Relaxed structures from a DFT study of Li on In's site in In2O3 (Ia-3)

They can include metastable forms and reference structures, such as a clean host or a free molecule. Learned potentials proposed many of the starting structures, and made any amorphous part.

A periodic cell (In63LiO96, net moment 2 μB), relaxed in HSE06:
160
Lattice="0 -10.157 -10.157 0 -10.157 10.157 -10.157 0 10.157" pbc="T T T"
In -2.187 -10.167 -7.63
In -0.007 -7.618 -7.286
O -0.968 -11.592 -6.436
O -1.414 -8.82 -6.053
In -2.538 -12.359 -5.078
In 0 -10.169 -5.09
In -0.002 -5.083 -5.075
O -1.419 -13.896 -4.108
O -3.659 -8.821 -4.106
O -4.104 -11.595 -3.727
O -1.342 -11.13 -3.665
O -0.973 -6.506 -3.736
In -2.198 -15.235 -2.536
In -2.887 -10.169 -2.531
In -2.194 -5.082 -2.538
In 0.001 -17.775 -2.19
In -5.11 -12.692 -2.165
O -6.349 -11.072 -1.487
O -3.735 -14.263 -1.417
O -1.341 -9.188 -1.427
O -0.97 -13.812 -1.346
O -4.102 -8.733 -1.341
O -0.976 -3.662 -1.345
O -1.42 -16.574 -0.969
O -3.642 -11.499 -0.963
O -1.416 -6.422 -0.969
In -0.001 -15.23 -0.002
In -2.539 -13.041 -0.001
Li -7.63 -12.502 -0.037
In -5.096 -10.163 0
In 0 -10.159 -0.004
In -2.538 -7.962 -0.001
In -2.537 -2.881 -0.004
O -3.667 -16.577 0.967
O -1.416 -11.502 0.972
O -6.496 -8.784 0.968
O -3.657 -6.418 0.971
O -1.42 -1.347 0.961
O -0.972 -18.896 1.337
O -4.105 -13.813 1.346
O -0.969 -8.739 1.342
O -4.103 -3.656 1.347
O -1.344 -14.265 1.421
O -6.012 -11.514 1.381
O -3.729 -9.18 1.418
O -6.421 -6.033 1.422
O -1.349 -4.107 1.42
O -8.861 -11.099 1.477
In 0 -12.696 2.194
In -5.079 -7.616 2.188
In -2.886 -15.238 2.534
In -7.259 -10.171 2.508
In -2.195 -10.158 2.539
In -2.884 -5.081 2.541
In -5.082 -12.692 2.872
In -5.078 -2.543 2.888
O -8.805 -9.2 3.636
O -4.106 -16.662 3.735
O -1.346 -16.21 3.658
O -6.42 -14.268 3.658
O -9.187 -13.814 3.745
O -0.965 -11.577 3.734
O -3.726 -11.126 3.668
O -6.052 -8.74 3.73
O -4.111 -6.502 3.736
O -1.346 -6.05 3.657
O -6.424 -4.11 3.665
O -3.73 -0.974 3.662
O -3.658 -13.892 4.105
O -6.498 -11.504 4.114
O -1.417 -8.812 4.108
O -8.739 -6.437 4.104
O -3.66 -3.74 4.109
In -2.539 -17.438 5.077
In -5.077 -15.239 5.075
In -7.615 -13.049 5.076
In -2.538 -12.353 5.079
In -5.075 -10.159 5.076
In 0 -10.158 5.086
In -7.609 -7.962 5.075
In -2.537 -7.276 5.081
In -5.078 -5.081 5.085
In -7.622 -2.892 5.082
In -5.077 -0.012 5.088
O -6.497 -16.588 6.05
O -8.733 -11.503 6.044
O -1.418 -13.892 6.053
O -3.661 -8.811 6.05
O -6.502 -6.418 6.054
O -6.046 -13.821 6.424
O -4.111 -11.577 6.426
O -9.185 -8.74 6.404
O -0.969 -6.501 6.423
O -6.047 -3.656 6.422
O -6.427 -19.351 6.509
O -3.733 -16.211 6.498
O -8.81 -14.266 6.499
O -1.351 -11.129 6.492
O -6.423 -9.186 6.494
O -3.734 -6.052 6.5
O -8.816 -4.113 6.497
In -5.075 -17.777 7.279
In -10.156 -12.7 7.271
In -5.081 -7.617 7.278
In -7.27 -15.235 7.618
In -7.96 -10.161 7.612
In -2.882 -10.155 7.619
In -7.275 -5.06 7.642
In -5.079 -12.695 7.962
In -10.156 -7.622 7.957
O -8.813 -16.193 8.736
O -3.734 -14.264 8.737
O -6.423 -11.125 8.738
O -1.351 -9.177 8.736
O -8.816 -6.061 8.73
O -6.045 -16.649 8.811
O -9.186 -11.58 8.808
O -4.112 -8.739 8.815
O -6.054 -6.513 8.819
O -9.214 -1.368 8.776
O -8.739 -18.946 9.194
O -6.496 -13.886 9.188
O -3.66 -11.502 9.188
O -8.733 -8.821 9.175
O -6.513 -3.732 9.185
In -10.14 -5.071 10.15
In -10.139 -0.012 10.144
In -7.618 -17.417 10.157
In -5.077 -15.231 10.157
In -7.617 -12.35 10.157
In -5.077 -10.158 10.16
In -2.54 -7.959 10.157
In -7.618 -7.282 10.156
In -5.104 -5.057 10.159
O -8.737 -13.887 11.128
O -6.501 -8.819 11.136
O -8.754 -3.753 11.137
O -9.189 -16.647 11.502
O -6.047 -11.581 11.506
O -9.186 -6.521 11.492
O -8.81 -11.125 11.576
O -3.735 -9.189 11.581
O -6.425 -6.057 11.58
In -10.127 -2.548 12.328
In -5.079 -7.618 12.352
In -7.964 -15.234 12.695
In -7.273 -10.16 12.702
In -7.964 -5.065 12.679
In -10.154 -7.621 13.039
O -8.811 -9.19 13.819
O -9.188 -13.824 13.89
O -6.048 -8.743 13.903
O -6.499 -11.506 14.27
O -8.737 -6.423 14.259
In -7.624 -7.964 15.24
In -10.155 -5.082 15.235
O -8.734 -11.507 16.203
O -9.181 -8.744 16.587
In -10.152 -12.693 17.446
In -7.963 -10.174 17.81

A periodic cell (In63LiO96, charge -2), relaxed in HSE06:
160
Lattice="0 -10.157 -10.157 0 -10.157 10.157 -10.157 0 10.157" pbc="T T T"
In -2.178 -10.174 -7.63
O -0.975 -11.59 -6.42
O -1.421 -8.817 -6.049
In -2.539 -12.349 -5.079
In 0.001 -5.077 -5.072
O -1.42 -13.894 -4.107
O -3.656 -8.817 -4.108
O -4.103 -11.591 -3.738
O -1.34 -11.125 -3.653
O -0.973 -6.503 -3.734
In -0.002 -12.695 -2.886
In -2.193 -15.235 -2.537
In -2.899 -10.174 -2.527
In -2.191 -5.082 -2.532
In -5.138 -12.683 -2.157
In -0.001 -7.617 -2.186
O -6.339 -11.061 -1.511
O -3.714 -14.268 -1.423
O -1.344 -9.192 -1.422
O -0.956 -13.814 -1.343
O -4.106 -8.732 -1.344
O -0.985 -3.67 -1.35
O -1.414 -16.578 -0.97
O -3.631 -11.504 -0.965
O -1.416 -6.425 -0.961
In -2.544 -13.047 -0.006
Li -7.617 -12.529 0.001
In -10.105 -10.197 0.004
In -5.129 -10.196 -0.004
In -0.005 -10.159 0.001
In -2.55 -7.969 -0.004
In -5.08 -5.079 0.002
In -2.534 -2.89 0.006
O -3.661 -16.582 0.96
O -1.414 -11.509 0.971
O -6.5 -8.782 0.97
O -3.664 -6.421 0.97
O -1.447 -1.347 0.964
O -0.972 -18.889 1.344
O -4.092 -13.827 1.349
O -0.972 -8.746 1.346
O -4.122 -3.657 1.343
O -1.336 -14.27 1.421
O -5.981 -11.513 1.409
O -3.729 -9.181 1.415
O -6.425 -6.036 1.419
O -1.363 -4.111 1.422
O -8.895 -11.062 1.51
In 0 -12.696 2.193
In -5.083 -7.633 2.19
In -2.887 -15.239 2.532
In -7.283 -10.201 2.498
In -2.202 -10.156 2.536
In -2.884 -5.078 2.536
In -5.087 -12.68 2.867
In -10.15 -7.631 2.884
In -5.075 -2.538 2.885
O -6.424 -4.108 3.647
O -4.104 -16.659 3.733
O -1.344 -16.207 3.658
O -6.419 -14.27 3.658
O -0.965 -11.575 3.725
O -3.717 -11.12 3.681
O -8.799 -9.17 3.683
O -6.048 -8.741 3.735
O -4.111 -6.499 3.731
O -1.346 -6.052 3.66
O -3.738 -0.967 3.652
O -9.19 -13.804 3.764
O -3.658 -13.888 4.106
O -6.501 -11.506 4.149
O -1.416 -8.81 4.108
O -8.737 -6.416 4.11
O -3.657 -3.737 4.106
In -2.539 -17.435 5.078
In -10.152 -15.233 5.074
In -5.079 -15.234 5.071
In -7.617 -13.045 5.077
In -2.539 -12.349 5.078
In -10.151 -10.166 5.066
In -5.085 -10.159 5.075
In -7.612 -7.963 5.076
In -2.539 -7.273 5.078
In -5.083 -5.076 5.082
In -7.618 -2.888 5.079
In -5.083 -0.009 5.09
O -6.498 -16.573 6.046
O -3.661 -8.81 6.049
O -1.419 -13.888 6.051
O -8.739 -11.503 6.059
O -6.501 -6.419 6.055
O -6.045 -13.819 6.428
O -4.113 -11.575 6.431
O -9.191 -8.737 6.43
O -0.966 -6.499 6.425
O -6.045 -3.648 6.393
O -6.436 -19.327 6.473
O -3.734 -16.208 6.497
O -8.811 -14.265 6.509
O -1.36 -11.121 6.475
O -6.425 -9.187 6.505
O -3.732 -6.053 6.496
O -8.816 -4.113 6.499
In -5.084 -17.788 7.273
In -5.083 -7.619 7.275
In -7.269 -15.235 7.617
In -7.969 -10.155 7.617
In -2.875 -10.156 7.62
In -7.265 -5.048 7.65
In -10.152 -17.79 7.967
In -5.077 -12.696 7.964
O -8.81 -16.192 8.737
O -3.741 -14.27 8.736
O -6.426 -11.126 8.735
O -1.349 -9.18 8.742
O -8.814 -6.062 8.729
O -9.254 -1.356 8.747
O -6.046 -16.648 8.807
O -9.188 -11.581 8.817
O -4.105 -8.745 8.811
O -6.051 -6.541 8.821
O -8.735 -18.938 9.187
O -6.501 -13.886 9.188
O -3.664 -11.509 9.185
O -8.737 -8.825 9.191
O -6.48 -3.765 9.165
In -5.107 -5.053 10.148
In -7.617 -17.425 10.157
In -10.154 -15.235 10.154
In -7.617 -12.347 10.157
In -5.072 -10.159 10.155
In -2.528 -7.969 10.16
In -7.617 -7.278 10.157
In -10.127 -5.053 10.165
O -8.734 -13.887 11.125
O -6.498 -8.825 11.122
O -8.755 -3.765 11.148
O -9.189 -16.648 11.506
O -6.047 -11.581 11.496
O -9.184 -6.541 11.492
O -8.808 -11.126 11.578
O -3.734 -9.192 11.578
O -6.42 -6.062 11.584
In -5.077 -7.617 12.342
In -10.096 -2.526 12.313
In -7.966 -15.235 12.696
In -7.266 -10.154 12.696
In -7.97 -5.048 12.663
In -10.152 -7.619 13.038
O -8.81 -9.186 13.808
O -9.19 -13.819 13.885
O -6.043 -8.737 13.883
O -6.496 -11.503 14.254
O -8.734 -6.418 14.258
In -10.149 -10.159 15.238
In -7.622 -7.963 15.237
O -8.734 -11.506 16.164
O -9.187 -8.742 16.579
In -10.148 -12.68 17.446
In -7.952 -10.201 17.816
